Relaxed structures from a DFT study of one Cr atom on free-standing monolayer 1H-WS2 with a vacancy of one W and all its six S neighbours

They can include metastable forms and reference structures, such as a clean host or a free molecule. Learned potentials proposed many of the starting structures, and made any amorphous part.

A slab (CrS48W26, net moment 2 μB), relaxed in r2SCAN+rVV10:
75
Lattice="14.2655 8.2362 0 -14.2655 8.2362 0 0 0 17" pbc="T T F"
S -2.957 1.706 6.949
S 2.946 1.705 6.949
S -1.555 4.472 6.944
S 1.545 4.471 6.944
S 4.719 4.533 6.949
S -7.941 4.584 6.946
S 7.932 4.585 6.946
S -9.622 7.344 6.944
S -6.36 7.318 6.946
S -3.163 7.311 6.946
S -0.005 7.31 6.946
S 3.154 7.311 6.946
S 6.352 7.319 6.946
S 9.615 7.345 6.944
S -7.984 10.064 6.949
S -4.755 10.085 6.946
S -1.566 10.118 6.949
S 1.557 10.118 6.949
S 4.747 10.084 6.946
S -3.1 12.898 6.944
S 3.093 12.896 6.944
S -0.004 13.068 6.949
S -4.729 4.532 6.95
S 7.975 10.064 6.95
Cr -0.009 0.005 8.492
W -4.667 2.694 8.501
W -1.406 2.666 8.499
W 1.395 2.665 8.499
W 4.657 2.693 8.5
W -0.005 5.442 8.5
W -9.558 5.518 8.5
W -6.336 5.478 8.501
W -3.151 5.456 8.501
W 3.142 5.456 8.5
W 6.327 5.478 8.501
W 9.55 5.519 8.5
W -11.262 8.117 8.499
W 11.253 8.12 8.499
W -7.972 8.236 8.5
W -4.759 8.238 8.501
W 4.751 8.238 8.501
W 7.964 8.236 8.501
W -1.581 8.253 8.501
W 1.572 8.253 8.501
W -6.362 10.984 8.501
W -3.155 11.023 8.5
W 3.146 11.022 8.5
W 6.353 10.984 8.501
W -0.005 11.092 8.5
W -1.611 13.931 8.499
W 1.604 13.93 8.499
S 2.945 1.704 10.05
S -0.004 13.069 10.05
S -2.954 1.705 10.051
S -4.729 4.533 10.052
S -1.554 4.471 10.056
S 1.544 4.47 10.055
S 4.719 4.532 10.051
S -7.942 4.584 10.056
S 7.933 4.585 10.055
S -9.624 7.345 10.056
S -6.361 7.319 10.056
S -3.163 7.311 10.056
S -0.005 7.309 10.055
S 3.153 7.311 10.056
S 6.352 7.318 10.056
S 9.616 7.346 10.056
S -7.985 10.064 10.051
S -4.755 10.085 10.056
S -1.566 10.119 10.051
S 1.557 10.118 10.051
S 4.746 10.084 10.056
S 7.975 10.064 10.052
S -3.099 12.899 10.056
S 3.092 12.898 10.056
